Relaxed structures from a DFT study of interstitial Li at the coherent twin boundary on (111) in Ge (Fd-3m)

They can include metastable forms, forms that only their symmetry keeps from distorting, and reference structures, such as a clean host or a free molecule. Many lattices were held, and may come from another functional. Learned potentials proposed many of the starting structures, and made any amorphous part.

A periodic cell with the fault and a point defect at one site (240 Ge and 1 Li atoms, charge +1), relaxed in r2SCAN:
241
Lattice="12.0491 -6.9566 0 0 13.9131 0 0 0 32.8123" pbc="T T T"
Ge 6.021 -3.476 2.437
Ge 10.041 -3.476 2.439
Ge -0.001 0 2.435
Ge 4.018 -0.001 2.44
Ge 8.032 0 2.438
Ge 2.007 3.481 2.439
Ge 6.028 3.481 2.437
Ge 10.038 3.478 2.44
Ge -0.001 6.953 2.438
Ge 4.016 6.957 2.438
Ge 8.031 6.955 2.44
Ge 2.01 10.434 2.44
Ge 8.032 -4.636 3.246
Ge 4.018 2.321 3.245
Ge 0 9.275 3.247
Ge 2.006 -1.157 3.252
Ge 6.026 -1.158 3.257
Ge 10.04 -1.158 3.257
Ge 0 2.316 3.251
Ge 8.033 2.318 3.257
Ge 2.009 5.799 3.257
Ge 6.024 5.798 3.257
Ge 10.044 5.799 3.252
Ge 4.017 9.275 3.257
Ge 7.992 -4.613 5.7
Ge 2.018 -1.163 5.71
Ge 6.021 -1.157 5.711
Ge 10.04 -1.161 5.711
Ge -0.001 2.331 5.71
Ge 4.056 2.345 5.699
Ge 8.035 2.321 5.712
Ge 2.007 5.796 5.711
Ge 6.027 5.8 5.711
Ge 10.031 5.793 5.711
Ge -0.001 9.234 5.701
Ge 4.012 9.278 5.712
Ge 9.994 -5.769 6.521
Ge 4.022 -2.32 6.546
Ge 8.03 -2.306 6.545
Ge 2.057 1.189 6.52
Ge 6.035 1.157 6.545
Ge 10.033 1.154 6.545
Ge 0 4.645 6.546
Ge 8.028 4.636 6.546
Ge 4.019 4.652 6.545
Ge 2.016 8.111 6.545
Ge 6.014 8.115 6.545
Ge 0.001 11.547 6.522
Li 0.008 0.023 7.779
Ge 9.994 -5.769 9.046
Ge 4.023 -2.32 9.021
Ge 8.031 -2.305 9.022
Ge 2.057 1.189 9.047
Ge 6.036 1.158 9.022
Ge 10.033 1.154 9.022
Ge 0 4.646 9.021
Ge 8.027 4.637 9.022
Ge 4.019 4.652 9.022
Ge 2.016 8.111 9.022
Ge 6.014 8.114 9.022
Ge 0 11.547 9.045
Ge 7.993 -4.613 9.868
Ge 2.018 -1.163 9.856
Ge 6.022 -1.156 9.856
Ge 10.04 -1.161 9.856
Ge -0.001 2.331 9.856
Ge 4.056 2.344 9.868
Ge 8.035 2.321 9.856
Ge 2.007 5.796 9.856
Ge 6.026 5.8 9.856
Ge 10.031 5.794 9.856
Ge -0.001 9.234 9.866
Ge 4.013 9.278 9.856
Ge 8.031 -4.635 12.322
Ge 2.006 -1.156 12.315
Ge 6.027 -1.158 12.311
Ge 10.04 -1.157 12.31
Ge 0 2.317 12.315
Ge 4.018 2.321 12.322
Ge 8.033 2.319 12.31
Ge 2.009 5.8 12.31
Ge 6.023 5.799 12.311
Ge 10.044 5.8 12.315
Ge 0 9.275 12.321
Ge 4.017 9.275 12.311
Ge 6.02 -3.475 13.131
Ge 10.041 -3.475 13.127
Ge 0 0.001 13.133
Ge 4.018 -0.001 13.128
Ge 8.033 0.001 13.129
Ge 2.007 3.482 13.128
Ge 6.028 3.481 13.131
Ge 10.038 3.479 13.128
Ge -0.001 6.954 13.13
Ge 4.015 6.957 13.129
Ge 8.031 6.956 13.128
Ge 2.01 10.435 13.127
Ge 6.024 -3.477 15.589
Ge 10.042 -3.478 15.586
Ge 0.001 0.001 15.591
Ge 4.017 0 15.587
Ge 8.033 0 15.586
Ge 2.008 3.478 15.587
Ge 6.026 3.48 15.588
Ge 10.041 3.479 15.587
Ge 0 6.956 15.588
Ge 4.017 6.957 15.587
Ge 8.033 6.957 15.587
Ge 2.009 10.436 15.586
Ge 10.04 -5.797 16.404
Ge 4.015 -2.318 16.404
Ge 8.033 -2.319 16.403
Ge 2.009 1.16 16.404
Ge 6.025 1.16 16.402
Ge 10.04 1.159 16.403
Ge 0 4.637 16.404
Ge 4.016 4.638 16.403
Ge 8.034 4.638 16.405
Ge 2.008 8.116 16.403
Ge 6.024 8.116 16.403
Ge 0 11.594 16.404
Ge 10.041 -5.798 18.862
Ge 4.017 -2.32 18.862
Ge 8.033 -2.32 18.861
Ge 2.009 1.159 18.862
Ge 6.025 1.159 18.86
Ge 10.041 1.159 18.861
Ge 0.001 4.636 18.862
Ge 4.017 4.637 18.861
Ge 8.033 4.637 18.862
Ge 2.009 8.115 18.861
Ge 6.025 8.115 18.861
Ge 0.001 11.593 18.862
Ge 6.024 -1.16 19.676
Ge 10.04 -1.161 19.676
Ge 0 2.317 19.677
Ge 4.017 2.318 19.677
Ge 8.033 2.318 19.676
Ge 2.008 5.796 19.677
Ge 6.024 5.796 19.677
Ge 10.041 5.796 19.677
Ge 0 9.273 19.677
Ge 4.016 9.274 19.677
Ge 8.032 9.274 19.677
Ge 2.008 12.752 19.677
Ge 8.034 -4.639 22.132
Ge 2.01 -1.161 22.132
Ge 6.026 -1.161 22.132
Ge 10.042 -1.161 22.132
Ge 0.002 2.317 22.132
Ge 4.018 2.317 22.132
Ge 8.034 2.317 22.132
Ge 2.01 5.796 22.132
Ge 6.026 5.796 22.132
Ge 10.042 5.795 22.132
Ge 0.002 9.273 22.132
Ge 4.018 9.273 22.132
Ge 10.042 -3.48 22.952
Ge 4.017 -0.002 22.951
Ge 8.033 -0.002 22.951
Ge 2.009 3.476 22.952
Ge 6.025 3.476 22.951
Ge 10.042 3.476 22.951
Ge 0 6.954 22.951
Ge 4.017 6.954 22.952
Ge 8.033 6.955 22.951
Ge 2.009 10.432 22.952
Ge 6.025 10.433 22.951
Ge 0 13.911 22.951
Ge 10.041 -3.48 25.43
Ge 4.017 -0.002 25.43
Ge 8.033 -0.002 25.43
Ge 2.009 3.476 25.43
Ge 6.025 3.476 25.429
Ge 10.042 3.476 25.43
Ge 0.001 6.954 25.429
Ge 4.017 6.954 25.43
Ge 8.033 6.954 25.43
Ge 2.009 10.432 25.43
Ge 6.025 10.433 25.429
Ge 0.001 13.911 25.429
Ge 8.034 -4.639 26.249
Ge 2.01 -1.161 26.249
Ge 6.026 -1.161 26.249
Ge 10.042 -1.161 26.249
Ge 0.001 2.317 26.249
Ge 4.018 2.317 26.249
Ge 8.034 2.317 26.249
Ge 2.01 5.796 26.249
Ge 6.026 5.795 26.249
Ge 10.042 5.795 26.248
Ge 0.001 9.273 26.249
Ge 4.018 9.274 26.249
Ge 6.024 -1.161 28.704
Ge 10.04 -1.161 28.704
Ge 0 2.317 28.704
Ge 4.016 2.317 28.704
Ge 8.033 2.317 28.704
Ge 2.008 5.795 28.705
Ge 6.024 5.796 28.704
Ge 10.041 5.795 28.703
Ge -0.001 9.273 28.704
Ge 4.016 9.273 28.705
Ge 8.032 9.274 28.704
Ge 2.008 12.752 28.704
Ge 10.041 -5.798 29.518
Ge 4.016 -2.32 29.519
Ge 8.033 -2.32 29.52
Ge 2.009 1.158 29.518
Ge 6.025 1.158 29.52
Ge 10.041 1.158 29.52
Ge 0 4.636 29.519
Ge 4.017 4.636 29.52
Ge 8.033 4.637 29.518
Ge 2.008 8.115 29.52
Ge 6.025 8.115 29.52
Ge 0 11.593 29.519
Ge 10.04 -5.797 31.976
Ge 4.016 -2.319 31.976
Ge 8.033 -2.319 31.978
Ge 2.009 1.159 31.977
Ge 6.024 1.159 31.978
Ge 10.04 1.159 31.978
Ge 0 4.637 31.977
Ge 4.016 4.637 31.978
Ge 8.033 4.637 31.976
Ge 2.008 8.115 31.978
Ge 6.025 8.115 31.978
Ge 0 11.592 31.977
Ge 6.024 -3.478 32.792
Ge 10.042 -3.479 32.793
Ge 0 0 32.789
Ge 4.017 0 32.793
Ge 8.033 0 32.793
Ge 2.008 3.478 32.793
Ge 6.026 3.479 32.791
Ge 10.041 3.479 32.794
Ge 0 6.956 32.792
Ge 4.017 6.957 32.793
Ge 8.034 6.956 32.793
Ge 2.009 10.435 32.794

A periodic cell with the fault and a point defect at one site (240 Ge and 1 Li atoms, charge +1), relaxed in r2SCAN:
241
Lattice="12.0491 -6.9566 0 0 13.9131 0 0 0 32.8123" pbc="T T T"
Ge 6.028 -3.479 2.439
Ge 10.043 -3.481 2.439
Ge 0.001 -0.002 2.44
Ge 4.022 -0.001 2.44
Ge 8.033 0.001 2.436
Ge 2.012 3.477 2.435
Ge 6.03 3.475 2.44
Ge 10.044 3.477 2.438
Ge 0.004 6.958 2.44
Ge 4.019 6.958 2.439
Ge 8.039 6.958 2.436
Ge 2.011 10.43 2.436
Ge 2.013 -1.162 3.245
Ge 10.044 -1.159 3.245
Ge 6.03 5.797 3.246
Ge 8.036 -4.638 3.257
Ge 6.03 -1.161 3.257
Ge 0.007 2.32 3.253
Ge 4.018 2.32 3.254
Ge 8.038 2.318 3.257
Ge 2.012 5.794 3.253
Ge 10.044 5.795 3.257
Ge 0.003 9.276 3.257
Ge 4.021 9.276 3.257
Ge 8.038 -4.637 5.711
Ge 12.043 -4.645 5.712
Ge 6.025 -1.16 5.711
Ge 10.004 -1.138 5.699
Ge 4.029 2.312 5.713
Ge 8.034 2.319 5.711
Ge 2.011 5.806 5.712
Ge 6.066 5.817 5.7
Ge 10.047 5.797 5.711
Ge 0.002 9.271 5.711
Ge 4.02 9.271 5.711
Ge 2.011 12.706 5.699
Ge 4.029 -2.327 6.545
Ge 8.026 -2.323 6.545
Ge 12.007 -2.293 6.521
Ge 2.012 1.103 6.522
Ge 6.035 1.155 6.546
Ge 10.042 1.169 6.545
Ge 8.047 4.633 6.545
Ge 12.044 4.629 6.545
Ge 4.065 4.664 6.523
Ge 2.012 8.122 6.545
Ge 6.031 8.125 6.544
Ge 10.038 8.112 6.546
Li 2.008 3.465 7.787
Ge 8.026 -2.323 9.022
Ge 12.007 -2.293 9.046
Ge 2.012 1.102 9.048
Ge 6.034 1.155 9.021
Ge 10.043 1.169 9.022
Ge 8.047 4.632 9.022
Ge 12.044 4.629 9.021
Ge 4.065 4.663 9.048
Ge 2.012 8.121 9.021
Ge 6.031 8.125 9.021
Ge 10.038 8.111 9.021
Ge 4.028 11.585 9.022
Ge 8.037 -4.638 9.855
Ge 12.042 -4.645 9.856
Ge 6.025 -1.16 9.855
Ge 10.004 -1.138 9.868
Ge 4.028 2.311 9.857
Ge 8.034 2.318 9.855
Ge 2.01 5.807 9.857
Ge 6.067 5.817 9.868
Ge 10.046 5.796 9.855
Ge 0.003 9.271 9.855
Ge 4.02 9.27 9.855
Ge 2.011 12.704 9.869
Ge 8.036 -4.639 12.31
Ge 6.03 -1.162 12.31
Ge 10.044 -1.16 12.322
Ge 0.007 2.319 12.315
Ge 4.018 2.318 12.315
Ge 8.039 2.317 12.31
Ge 2.013 5.793 12.315
Ge 6.031 5.796 12.322
Ge 10.045 5.794 12.31
Ge 0.004 9.275 12.309
Ge 4.021 9.274 12.31
Ge 2.013 12.75 12.322
Ge 6.028 -3.48 13.129
Ge 10.043 -3.482 13.127
Ge 4.023 -0.003 13.128
Ge 8.033 0 13.13
Ge 2.012 3.476 13.132
Ge 6.03 3.474 13.128
Ge 10.045 3.476 13.128
Ge 0.005 6.957 13.127
Ge 4.02 6.957 13.128
Ge 8.04 6.957 13.131
Ge 2.012 10.428 13.131
Ge 0.001 13.91 13.128
Ge 6.029 -3.481 15.586
Ge 10.046 -3.481 15.586
Ge 0.004 -0.001 15.586
Ge 4.021 -0.002 15.587
Ge 8.037 -0.002 15.588
Ge 2.013 3.476 15.59
Ge 6.029 3.475 15.587
Ge 10.046 3.476 15.586
Ge 0.005 6.954 15.586
Ge 4.02 6.954 15.586
Ge 8.038 6.954 15.588
Ge 2.013 10.432 15.588
Ge 10.045 -5.799 16.404
Ge 4.02 -2.321 16.402
Ge 8.037 -2.322 16.402
Ge 2.012 1.156 16.403
Ge 6.028 1.157 16.404
Ge 10.045 1.157 16.402
Ge 0.003 4.635 16.403
Ge 4.021 4.635 16.404
Ge 8.037 4.634 16.402
Ge 2.012 8.113 16.404
Ge 6.028 8.113 16.402
Ge 0.004 11.592 16.402
Ge 10.046 -5.8 18.861
Ge 4.022 -2.322 18.86
Ge 8.038 -2.322 18.86
Ge 2.013 1.156 18.861
Ge 6.029 1.157 18.861
Ge 10.046 1.156 18.86
Ge 0.005 4.635 18.861
Ge 4.022 4.634 18.861
Ge 8.037 4.635 18.86
Ge 2.013 8.113 18.861
Ge 6.029 8.113 18.86
Ge 0.005 11.592 18.86
Ge 8.037 -4.641 19.675
Ge 2.013 -1.163 19.676
Ge 6.029 -1.163 19.676
Ge 10.045 -1.163 19.676
Ge 0.004 2.316 19.676
Ge 4.02 2.315 19.677
Ge 8.038 2.315 19.675
Ge 2.013 5.793 19.676
Ge 6.029 5.794 19.676
Ge 10.045 5.793 19.676
Ge 0.004 9.272 19.676
Ge 4.021 9.272 19.676
Ge 8.039 -4.641 22.13
Ge 2.014 -1.163 22.131
Ge 6.03 -1.162 22.131
Ge 10.047 -1.162 22.131
Ge 0.006 2.316 22.131
Ge 4.022 2.316 22.132
Ge 8.039 2.316 22.131
Ge 2.014 5.794 22.131
Ge 6.03 5.794 22.131
Ge 10.047 5.794 22.131
Ge 0.006 9.272 22.131
Ge 4.023 9.273 22.131
Ge 6.03 -3.482 22.95
Ge 0.005 -0.004 22.95
Ge 6.03 3.475 22.95
Ge 0.005 6.953 22.95
Ge 10.046 -3.482 22.951
Ge 4.022 -0.004 22.951
Ge 8.038 -0.003 22.951
Ge 2.013 3.475 22.951
Ge 10.046 3.475 22.951
Ge 4.022 6.953 22.951
Ge 8.038 6.953 22.951
Ge 2.013 10.431 22.951
Ge 6.03 -3.48 25.428
Ge 10.045 -3.48 25.429
Ge 0.005 -0.002 25.428
Ge 4.021 -0.003 25.429
Ge 8.037 -0.002 25.429
Ge 2.013 3.476 25.429
Ge 6.029 3.476 25.428
Ge 10.045 3.476 25.429
Ge 0.005 6.954 25.428
Ge 4.021 6.955 25.43
Ge 8.037 6.954 25.429
Ge 2.013 10.433 25.429
Ge 8.038 -4.64 26.248
Ge 2.013 -1.161 26.248
Ge 6.03 -1.161 26.249
Ge 10.047 -1.161 26.248
Ge 0.006 2.317 26.248
Ge 4.022 2.317 26.248
Ge 8.038 2.317 26.248
Ge 2.014 5.795 26.248
Ge 6.03 5.795 26.248
Ge 10.047 5.795 26.248
Ge 0.006 9.274 26.248
Ge 4.022 9.274 26.248
Ge 8.036 -4.64 28.703
Ge 2.012 -1.162 28.703
Ge 6.029 -1.161 28.704
Ge 10.045 -1.162 28.703
Ge 0.004 2.317 28.703
Ge 4.02 2.317 28.703
Ge 8.037 2.317 28.704
Ge 2.012 5.795 28.703
Ge 6.028 5.795 28.703
Ge 10.044 5.795 28.703
Ge 0.004 9.274 28.704
Ge 4.02 9.274 28.704
Ge 10.046 -5.799 29.518
Ge 4.021 -2.32 29.519
Ge 8.038 -2.321 29.519
Ge 2.013 1.158 29.518
Ge 6.029 1.158 29.518
Ge 10.046 1.157 29.519
Ge 0.004 4.636 29.518
Ge 4.021 4.636 29.519
Ge 8.037 4.636 29.519
Ge 2.013 8.114 29.518
Ge 6.029 8.114 29.519
Ge 0.004 11.593 29.519
Ge 10.045 -5.799 31.976
Ge 4.02 -2.32 31.977
Ge 8.036 -2.32 31.977
Ge 2.012 1.158 31.976
Ge 6.028 1.158 31.976
Ge 10.045 1.158 31.977
Ge 0.003 4.636 31.976
Ge 4.021 4.637 31.977
Ge 8.036 4.636 31.977
Ge 2.012 8.115 31.975
Ge 6.027 8.115 31.977
Ge 0.003 11.593 31.977
Ge 6.029 -3.479 32.793
Ge 10.046 -3.48 32.793
Ge 0.004 0 32.793
Ge 4.021 0 32.794
Ge 8.037 -0.001 32.791
Ge 2.013 3.477 32.79
Ge 6.028 3.477 32.793
Ge 10.045 3.477 32.793
Ge 0.005 6.955 32.793
Ge 4.02 6.955 32.793
Ge 8.037 6.956 32.791
Ge 2.012 10.434 32.791

A periodic cell with the fault and a point defect at one site (240 Ge and 1 Li atoms, charge +1), relaxed in r2SCAN:
241
Lattice="12.0491 -6.9566 0 0 13.9131 0 0 0 32.8123" pbc="T T T"
Ge 6.025 -3.479 2.444
Ge 10.041 -3.478 2.444
Ge 0.001 0 2.444
Ge 4.017 0 2.444
Ge 8.034 0 2.444
Ge 2.009 3.479 2.444
Ge 6.026 3.479 2.444
Ge 10.042 3.479 2.444
Ge 0 6.957 2.443
Ge 4.017 6.957 2.444
Ge 8.034 6.957 2.444
Ge 2.009 10.434 2.444
Ge 8.034 -4.637 3.259
Ge 2.01 -1.159 3.258
Ge 6.026 -1.159 3.258
Ge 10.042 -1.159 3.259
Ge 0.001 2.32 3.258
Ge 4.018 2.32 3.259
Ge 8.035 2.32 3.258
Ge 2.009 5.798 3.258
Ge 6.027 5.799 3.258
Ge 10.043 5.798 3.259
Ge 0.002 9.276 3.26
Ge 4.018 9.276 3.259
Ge 8.032 -4.638 5.715
Ge 12.047 -4.637 5.712
Ge 6.025 -1.162 5.713
Ge 10.041 -1.159 5.715
Ge 4.017 2.319 5.714
Ge 8.035 2.32 5.713
Ge 2.006 5.799 5.713
Ge 6.027 5.799 5.713
Ge 10.041 5.797 5.715
Ge 0 9.275 5.715
Ge 4.017 9.275 5.715
Ge 2.008 12.751 5.712
Ge 10.041 -5.796 6.535
Ge 4.017 -2.318 6.534
Ge 8.034 -2.319 6.535
Ge 2.007 1.159 6.527
Ge 6.028 1.158 6.527
Ge 10.042 1.16 6.535
Ge 0.001 4.638 6.534
Ge 4.017 4.641 6.527
Ge 8.034 4.638 6.534
Ge 2.009 8.117 6.535
Ge 6.026 8.117 6.535
Ge 0.001 11.594 6.535
Ge 10.04 -5.797 9.013
Ge 8.035 -2.32 9.013
Ge 12.048 -2.317 9.012
Ge 1.994 1.151 9.005
Ge 6.041 1.151 9.005
Ge 10.043 1.16 9.013
Ge 8.036 4.64 9.012
Ge 4.017 4.656 9.005
Ge 2.008 8.119 9.013
Ge 6.026 8.118 9.013
Ge 0 11.593 9.013
Ge 4.017 11.592 9.012
Ge 8.032 -4.638 9.836
Ge 12.045 -4.635 9.835
Ge 6.024 -1.165 9.835
Ge 10.04 -1.159 9.836
Ge 4.016 2.319 9.767
Ge 8.036 2.322 9.834
Ge 2.004 5.8 9.835
Ge 6.029 5.799 9.835
Ge 10.042 5.798 9.835
Ge 0 9.275 9.836
Ge 4.017 9.274 9.836
Ge 2.009 12.749 9.835
Ge 4.016 2.319 12.209
Ge 8.034 -4.638 12.291
Ge 12.039 -4.645 12.29
Ge 6.037 -1.164 12.29
Ge 10.043 -1.16 12.29
Ge 8.044 2.312 12.29
Ge 2.01 5.811 12.29
Ge 6.023 5.811 12.29
Ge 10.039 5.796 12.29
Ge 0 9.276 12.291
Ge 4.017 9.278 12.29
Ge 1.997 12.749 12.29
Ge 10.038 -3.476 13.114
Ge 4.016 -0.021 13.102
Ge 8.037 -0.002 13.115
Ge 12.045 0.002 13.113
Ge 1.99 3.489 13.102
Ge 6.042 3.489 13.101
Ge 10.043 3.48 13.114
Ge 4.016 6.962 13.115
Ge 8.036 6.958 13.114
Ge 12.044 6.954 13.114
Ge 2.008 10.431 13.114
Ge 6.024 10.431 13.113
Li 4.015 2.319 14.744
Ge 10.027 -3.483 15.571
Ge 4.016 -0.077 15.604
Ge 8.041 -0.005 15.57
Ge 12.046 0.015 15.571
Ge 1.94 3.518 15.604
Ge 6.091 3.517 15.604
Ge 10.054 3.474 15.571
Ge 4.017 6.967 15.57
Ge 8.035 6.971 15.571
Ge 12.04 6.951 15.57
Ge 1.997 10.425 15.571
Ge 6.036 10.425 15.571
Ge 10.042 -5.794 16.405
Ge 8.029 -2.318 16.406
Ge 11.993 -2.287 16.425
Ge 1.991 1.15 16.414
Ge 6.04 1.15 16.415
Ge 10.038 1.162 16.406
Ge 4.015 4.657 16.415
Ge 8.086 4.669 16.425
Ge 2.006 8.112 16.406
Ge 6.025 8.112 16.406
Ge 4.016 11.531 16.425
Ge 0.003 11.594 16.405
Ge 10.039 -5.797 18.863
Ge 8.035 -2.32 18.863
Ge 12.047 -2.317 18.88
Ge 2.009 1.16 18.874
Ge 6.024 1.16 18.874
Ge 10.043 1.159 18.863
Ge 4.017 4.636 18.874
Ge 8.035 4.639 18.88
Ge 2.008 8.118 18.863
Ge 6.026 8.118 18.863
Ge -0.001 11.593 18.863
Ge 4.017 11.592 18.88
Ge 8.033 -4.638 19.683
Ge 12.045 -4.64 19.684
Ge 6.029 -1.162 19.684
Ge 10.036 -1.157 19.687
Ge 4.016 2.318 19.688
Ge 8.036 2.316 19.684
Ge 2.008 5.801 19.684
Ge 6.024 5.801 19.684
Ge 10.045 5.799 19.687
Ge 0 9.275 19.683
Ge 4.016 9.27 19.687
Ge 2.004 12.751 19.684
Ge 8.034 -4.637 22.138
Ge 2.01 -1.159 22.14
Ge 6.027 -1.159 22.14
Ge 10.042 -1.158 22.141
Ge 0.002 2.319 22.139
Ge 4.018 2.32 22.143
Ge 8.034 2.319 22.14
Ge 2.01 5.798 22.14
Ge 6.026 5.798 22.14
Ge 10.044 5.798 22.141
Ge 0.002 9.276 22.138
Ge 4.018 9.275 22.141
Ge 6.026 -3.479 22.959
Ge 10.042 -3.478 22.958
Ge 0.001 0 22.961
Ge 4.017 -0.001 22.959
Ge 8.033 0 22.961
Ge 2.008 3.479 22.959
Ge 6.026 3.479 22.96
Ge 10.042 3.478 22.958
Ge 0.001 6.957 22.959
Ge 4.017 6.956 22.96
Ge 8.034 6.957 22.958
Ge 2.009 10.434 22.958
Ge 6.026 -3.477 25.437
Ge 10.042 -3.478 25.436
Ge 0.002 0 25.439
Ge 4.018 0 25.437
Ge 8.034 0.001 25.438
Ge 2.009 3.479 25.437
Ge 6.026 3.479 25.438
Ge 10.042 3.478 25.436
Ge 0.002 6.957 25.437
Ge 4.018 6.957 25.438
Ge 8.034 6.957 25.436
Ge 2.009 10.435 25.436
Ge 8.035 -4.637 26.256
Ge 2.011 -1.159 26.257
Ge 6.027 -1.158 26.257
Ge 10.043 -1.159 26.256
Ge 0.002 2.32 26.257
Ge 4.019 2.32 26.256
Ge 8.035 2.32 26.257
Ge 2.011 5.798 26.257
Ge 6.027 5.798 26.257
Ge 10.043 5.798 26.255
Ge 0.002 9.276 26.256
Ge 4.018 9.277 26.256
Ge 8.034 -4.638 28.711
Ge 2.01 -1.159 28.711
Ge 6.025 -1.159 28.712
Ge 10.042 -1.159 28.711
Ge 0.001 2.32 28.711
Ge 4.017 2.319 28.711
Ge 8.034 2.319 28.711
Ge 2.009 5.797 28.711
Ge 6.026 5.798 28.711
Ge 10.041 5.797 28.71
Ge 0.001 9.276 28.711
Ge 4.017 9.276 28.711
Ge 10.043 -5.797 29.525
Ge 4.018 -2.318 29.526
Ge 8.034 -2.318 29.526
Ge 2.01 1.16 29.526
Ge 6.026 1.161 29.526
Ge 10.043 1.16 29.525
Ge 0.002 4.639 29.526
Ge 4.018 4.638 29.526
Ge 8.034 4.638 29.526
Ge 2.01 8.117 29.525
Ge 6.026 8.117 29.526
Ge 0.002 11.595 29.525
Ge 10.042 -5.797 31.983
Ge 4.018 -2.318 31.984
Ge 8.034 -2.318 31.983
Ge 2.01 1.16 31.983
Ge 6.026 1.16 31.984
Ge 10.042 1.16 31.983
Ge 0.001 4.638 31.984
Ge 4.017 4.638 31.983
Ge 8.034 4.638 31.983
Ge 2.01 8.116 31.983
Ge 6.026 8.116 31.983
Ge 0.001 11.595 31.983
Ge 6.027 -3.477 32.799
Ge 10.043 -3.478 32.799
Ge 0.002 0.001 32.798
Ge 4.018 0.001 32.799
Ge 8.035 0.001 32.799
Ge 2.01 3.479 32.799
Ge 6.026 3.479 32.799
Ge 10.043 3.479 32.798
Ge 0.002 6.958 32.798
Ge 4.018 6.958 32.799
Ge 8.035 6.958 32.799
Ge 2.01 10.435 32.799
